Relaxed surfaces of ZnOH (Cmc21)

Miller indices refer to the conventional cell with roughly a = 3.2 Å, b = 15.2 Å, c = 5.2 Å. A slab's termination, or an adsorbate's site, needn't be the most stable one. Unless it was free, the lattice is the bulk crystal's, which may come from another functional.

A (010) slab (8 H, 8 O and 8 Zn atoms), relaxed in r2SCAN with the first 12 atoms held:
24
Lattice="3.2003 0 0 0 5.266 0 0 0 28.6052" pbc="T T F"
Zn 1.6 2.548 11.386
O 1.6 0.603 11.466
O 0 3.316 12.307
Zn 0 0.118 12.599
H 0 3.019 13.236
H 0 0.586 14.075
H 1.6 3.219 14.531
H 1.6 0.386 15.369
Zn 1.6 2.751 16.007
O 1.6 0.683 16.298
O 0 3.236 17.139
Zn 0 5.181 17.219
H 0 3.378 6.988
H 0 0.268 7.812
Zn 0 2.789 8.411
O 0 0.685 8.689
O 1.6 3.233 9.586
Zn 1.6 5.178 9.665
Zn 0 2.545 18.94
O 0 0.6 19.019
O 1.6 3.318 19.916
Zn 1.6 0.156 20.194
H 1.6 2.901 20.793
H 1.6 0.745 21.617
